Relaxed structures: I41/a ZrGeO4(001) on Fd-3m Ge(111)

3 cells of ZrGeO4(001) on 5 of Ge(111), with [110] along [1-21]; the film is strained by +0.7% and −3.1% in the plane and +1.2% along its normal. The learned potential PET-MAD placed the film on the substrate, for up to three pairs of terminations. DFT then relaxed up to 6 Å on each side of the interface, with the rest of the substrate held and the rest of the film rigid, and the same atoms of each slab alone.

The interface (91 Ge, 5 H, 84 O and 21 Zr atoms), relaxed in r2SCAN+rVV10:
201
Lattice="0 6.9296 0 -10.002 -3.4648 0 0 0 56" pbc="T T F"
H -7.991 -2.309 7.13
H -9.992 1.156 7.13
H -5.991 1.156 7.13
H -1.99 1.156 7.13
H -3.99 4.621 7.13
Ge -7.993 -2.308 8.671
Ge -9.993 1.157 8.671
Ge -5.992 1.157 8.671
Ge -1.992 1.157 8.671
Ge -3.992 4.622 8.671
Ge -9.994 -1.153 9.451
Ge -5.993 -1.153 9.451
Ge -7.994 2.312 9.451
Ge -3.993 2.312 9.451
Ge -1.992 5.776 9.451
Ge -9.995 -1.154 11.896
Ge -5.994 -1.154 11.896
Ge -7.994 2.31 11.896
Ge -3.993 2.311 11.896
Ge -1.993 5.775 11.896
Ge -7.995 0 12.718
Ge -3.994 0 12.718
Ge -9.995 3.465 12.718
Ge -5.994 3.465 12.718
Ge -1.993 3.465 12.718
Ge -8.002 0 15.167
Ge -4.001 0 15.167
Ge 0 0 15.167
Ge -6.001 3.465 15.167
Ge -2 3.465 15.167
Ge -8.002 -2.31 15.983
Ge -6.001 1.155 15.983
Ge -2 1.155 15.983
Ge -4.001 4.62 15.983
Ge 0 4.62 15.983
Ge -8.002 -2.31 18.433
Ge -6.001 1.155 18.433
Ge -2 1.155 18.433
Ge -4.001 4.62 18.433
Ge 0 4.62 18.433
Ge -6.001 -1.155 19.25
Ge -8.002 2.31 19.25
Ge -4.001 2.31 19.25
Ge 0 2.31 19.25
Ge -2 5.775 19.25
Ge -6.001 -1.155 21.7
Ge -8.002 2.31 21.7
Ge -4.001 2.31 21.7
Ge 0 2.31 21.7
Ge -2 5.775 21.7
Ge -8.002 0 22.517
Ge -4.001 0 22.517
Ge 0 0 22.517
Ge -6.001 3.465 22.517
Ge -2 3.465 22.517
Ge -5.998 3.442 24.942
Ge -7.996 0.015 24.978
Ge -4 0.013 24.965
Ge -0.025 0.003 24.976
Ge -1.975 3.458 24.977
Ge -7.997 -2.317 25.706
Ge -4.003 4.612 25.69
Ge -9.98 1.168 25.834
Ge -5.991 1.159 25.833
Ge -2.017 1.159 25.845
Ge -7.94 -2.33 28.137
Ge -3.967 4.642 28.091
Ge -5.967 1.03 28.328
Ge -1.954 0.977 28.325
Ge -0.07 4.572 28.316
Ge -7.98 2.301 28.945
Ge -3.949 2.351 28.895
Ge -9.951 -1.247 28.966
Ge -5.956 -1.32 29.095
Ge -2.079 5.604 29.262
O -7.762 2.798 30.892
O -4.092 2.951 30.878
O -4.189 -0.25 31.044
O -1.111 2.948 31.023
O -7.626 -0.03 31.09
O -0.64 0.045 31.105
Ge -5.919 -0.537 31.495
Ge -9.223 3.032 31.943
Ge -2.596 2.976 31.904
Zr -9.285 -0.495 31.997
Zr -2.482 -0.479 31.962
Zr -5.913 2.936 32.013
O -6.088 -1.984 32.621
O -5.727 1.028 32.649
O -9.556 1.475 32.715
O -8.845 -2.39 32.787
O -2.788 1.483 32.809
O -2.443 4.505 32.776
O -3.893 -0.631 33.746
O -7.305 2.792 33.679
O -4.558 3.175 33.684
O -7.925 -0.295 33.772
O -1.143 -0.282 33.768
O -0.621 2.8 33.754
Ge -7.552 1.244 34.515
Ge -4.204 4.734 34.48
Zr -7.549 -2.174 34.587
Zr -4.221 1.232 34.565
Ge -0.9 1.264 34.578
Zr -0.887 4.726 34.61
O -5.667 -1.881 35.416
O -6.095 0.93 35.433
O -9.01 1.601 35.446
O -2.769 4.374 35.441
O -9.421 -2.527 35.468
O -2.362 1.585 35.485
O -7.766 -0.804 36.371
O -4.001 -0.148 36.372
O -4.432 2.66 36.371
O -7.335 3.317 36.372
O -0.667 3.317 36.372
O -1.098 6.125 36.371
Zr -5.883 -0.479 37.242
Zr -9.217 2.986 37.242
Zr -2.549 2.986 37.242
Ge -9.218 -0.478 37.306
Ge -2.55 -0.478 37.306
Ge -5.884 2.987 37.306
O -9.524 -2.012 38.132
O -8.917 1.055 38.136
O -2.249 1.055 38.136
O -6.189 1.453 38.132
O -5.583 4.52 38.136
O -2.855 4.918 38.132
O -7.251 -0.678 39.037
O -4.522 -0.278 39.039
O -3.917 2.787 39.037
O -7.856 3.187 39.039
O -1.188 3.187 39.039
O -0.583 6.252 39.037
Ge -7.549 -2.21 39.869
Zr -7.55 1.256 39.93
Ge -4.215 1.254 39.869
Zr -0.882 1.256 39.93
Zr -4.216 4.721 39.93
Ge -0.881 4.719 39.869
O -9.002 -1.882 40.8
O -9.432 0.926 40.801
O -2.764 0.926 40.801
O -5.668 1.583 40.8
O -6.098 4.391 40.801
O -2.334 5.047 40.8
O -4.432 -0.804 41.71
O -7.335 -0.148 41.71
O -0.667 -0.148 41.71
O -7.766 2.66 41.71
O -1.098 2.66 41.71
O -4.001 3.317 41.71
Zr -9.217 -0.479 42.58
Ge -5.884 -0.478 42.644
Zr -2.549 -0.479 42.58
Ge -9.218 2.987 42.644
Zr -5.883 2.986 42.58
Ge -2.55 2.987 42.644
O -8.917 -2.41 43.474
O -6.189 -2.012 43.47
O -5.583 1.055 43.474
O -9.524 1.453 43.47
O -2.855 1.453 43.47
O -2.249 4.52 43.474
O -3.917 -0.671 44.388
O -7.854 -0.283 44.388
O -1.186 -0.283 44.388
O -7.251 2.793 44.388
O -0.583 2.793 44.388
O -4.52 3.181 44.388
Ge -7.551 1.255 45.206
Ge -0.883 1.255 45.206
Ge -4.217 4.72 45.206
Zr -7.553 -2.21 45.271
Zr -4.218 1.255 45.271
Zr -0.884 4.719 45.271
O -9.416 -2.553 46.102
O -5.688 -1.868 46.101
O -6.082 0.912 46.102
O -9.022 1.596 46.101
O -2.354 1.596 46.101
O -2.748 4.377 46.102
O -7.765 -0.748 47.112
O -4.004 -0.209 47.113
O -4.431 2.717 47.112
O -7.338 3.256 47.113
O -0.67 3.256 47.113
O -1.097 6.182 47.112
Zr -5.885 -0.48 47.858
Zr -9.219 2.985 47.858
Zr -2.55 2.985 47.858
Ge -9.219 -0.48 48.102
Ge -2.551 -0.48 48.102
Ge -5.885 2.985 48.102
O -9.351 -2.098 48.821
O -9.088 1.14 48.821
O -2.42 1.14 48.821
O -6.017 1.367 48.821
O -5.754 4.604 48.821
O -2.683 4.831 48.821

The strained slab of I41/a ZrGeO4(001) alone (21 Ge, 84 O and 21 Zr atoms), relaxed in r2SCAN+rVV10:
126
Lattice="0 6.9296 0 -10.002 -3.4648 0 0 0 32" pbc="T T F"
O -4.088 -0.718 7.086
O -7.219 -0.459 7.086
O -7.422 2.747 7.086
O -0.754 2.747 7.086
O -3.885 3.006 7.086
O -0.551 6.471 7.086
Ge -5.653 -0.588 7.878
Ge -8.987 2.876 7.878
Ge -2.319 2.876 7.878
Zr -8.987 -0.588 8.077
Zr -2.319 -0.588 8.077
Zr -5.653 2.876 8.077
O -8.766 -2.537 8.806
O -5.432 0.927 8.806
O -9.209 1.361 8.806
O -2.541 1.361 8.806
O -2.098 4.392 8.806
O -5.875 4.825 8.806
O -3.674 -0.768 9.835
O -7.633 -0.409 9.835
O -7.008 2.697 9.836
O -0.34 2.697 9.835
O -4.298 3.056 9.835
O -0.965 6.52 9.835
Ge -7.32 1.144 10.618
Ge -0.652 1.144 10.618
Ge -3.986 4.609 10.618
Zr -7.32 -2.321 10.675
Zr -3.986 1.144 10.675
Zr -0.652 4.609 10.675
O -9.192 -2.656 11.537
O -5.858 0.809 11.536
O -8.783 1.478 11.537
O -2.114 1.479 11.537
O -2.524 4.274 11.536
O -5.448 4.943 11.537
O -7.536 -0.916 12.463
O -3.771 -0.26 12.464
O -4.202 2.549 12.463
O -7.105 3.205 12.464
O -0.437 3.205 12.464
O -0.868 6.013 12.463
Zr -5.653 -0.59 13.334
Zr -8.987 2.874 13.334
Zr -2.319 2.874 13.334
Ge -8.988 -0.59 13.398
Ge -2.319 -0.59 13.398
Ge -5.653 2.875 13.398
O -9.293 -2.124 14.224
O -8.687 0.943 14.228
O -2.019 0.943 14.228
O -5.959 1.341 14.224
O -5.353 4.408 14.228
O -2.625 4.806 14.224
O -7.021 -0.79 15.129
O -4.292 -0.39 15.131
O -3.687 2.675 15.129
O -7.626 3.075 15.131
O -0.958 3.075 15.131
O -0.352 6.14 15.129
Ge -7.319 -2.322 15.961
Zr -7.32 1.144 16.023
Ge -3.985 1.143 15.961
Zr -0.652 1.144 16.023
Zr -3.986 4.609 16.023
Ge -0.651 4.607 15.961
O -8.772 -1.994 16.892
O -9.202 0.814 16.893
O -2.534 0.814 16.893
O -5.438 1.471 16.892
O -5.868 4.279 16.893
O -2.104 4.936 16.892
O -4.202 -0.916 17.802
O -7.105 -0.26 17.802
O -7.536 2.549 17.802
O -0.868 2.549 17.802
O -3.771 3.205 17.802
O -0.437 6.67 17.802
Zr -8.987 -0.59 18.672
Ge -5.653 -0.59 18.736
Zr -2.319 -0.59 18.672
Ge -8.988 2.875 18.736
Zr -5.653 2.874 18.672
Ge -2.319 2.875 18.736
O -8.687 -2.522 19.566
O -5.353 0.943 19.566
O -9.293 1.341 19.562
O -2.625 1.341 19.562
O -2.019 4.408 19.566
O -5.959 4.806 19.562
O -3.687 -0.783 20.48
O -7.624 -0.395 20.48
O -7.021 2.682 20.48
O -0.353 2.682 20.48
O -4.29 3.07 20.48
O -0.956 6.534 20.48
Ge -7.321 1.143 21.298
Ge -0.653 1.143 21.298
Ge -3.987 4.608 21.298
Zr -7.322 -2.322 21.363
Zr -3.988 1.143 21.363
Zr -0.654 4.608 21.363
O -9.186 -2.665 22.195
O -5.852 0.8 22.195
O -8.792 1.485 22.193
O -2.124 1.485 22.193
O -2.518 4.265 22.195
O -5.458 4.949 22.193
O -7.535 -0.86 23.205
O -3.774 -0.321 23.205
O -4.201 2.605 23.205
O -7.108 3.144 23.205
O -0.44 3.144 23.205
O -0.867 6.07 23.205
Zr -5.654 -0.591 23.95
Zr -8.988 2.873 23.95
Zr -2.32 2.873 23.95
Ge -8.989 -0.592 24.194
Ge -2.32 -0.592 24.194
Ge -5.654 2.873 24.194
O -9.121 -2.21 24.913
O -8.858 1.028 24.913
O -2.19 1.028 24.913
O -5.787 1.255 24.913
O -5.524 4.493 24.913
O -2.453 4.72 24.913
